Relaxed crystal structures

HfTa3Ga2 (P-6m2), relaxed in r2SCAN:
{"group": "P-6m2", "cell": {"a": 4.661, "c": 5.493}, "sites": [["Ta", "2g", 0, 0, 0.2519], ["Hf", "1c", "1/3", "2/3", 0], ["Ga", "1e", "2/3", "1/3", 0], ["Ta", "1f", "2/3", "1/3", 0.5], ["Ga", "1d", "1/3", "2/3", 0.5]]}

ErNiGa4 (Cmcm), relaxed in r2SCAN:
{"group": "Cmcm", "cell": {"a": 4.036, "b": 15.022, "c": 6.534}, "sites": [["Er", "4c", 0, 0.3795, 0.25], ["Ni", "4c", 0, 0.7246, 0.25], ["Ga", "4a", 0, 0, 0], ["Ga", "4c", 0, 0.5701, 0.25], ["Ga", "8f", 0, 0.1852, 0.0518]]}

ErNiGa4 (Cmcm), relaxed in PBEsol:
{"group": "Cmcm", "cell": {"a": 4.017, "b": 14.963, "c": 6.494}, "sites": [["Er", "4c", 0, 0.3792, 0.25], ["Ni", "4c", 0, 0.7244, 0.25], ["Ga", "4a", 0, 0, 0], ["Ga", "4c", 0, 0.5694, 0.25], ["Ga", "8f", 0, 0.1845, 0.051]]}

CePtGa4 (Cmcm), relaxed in r2SCAN:
{"group": "Cmcm", "cell": {"a": 4.324, "b": 15.776, "c": 6.634}, "sites": [["Ce", "4c", 0, 0.3818, 0.25], ["Pt", "4c", 0, 0.7197, 0.25], ["Ga", "4a", 0, 0, 0], ["Ga", "4c", 0, 0.5647, 0.25], ["Ga", "8f", 0, 0.181, 0.0507]]}
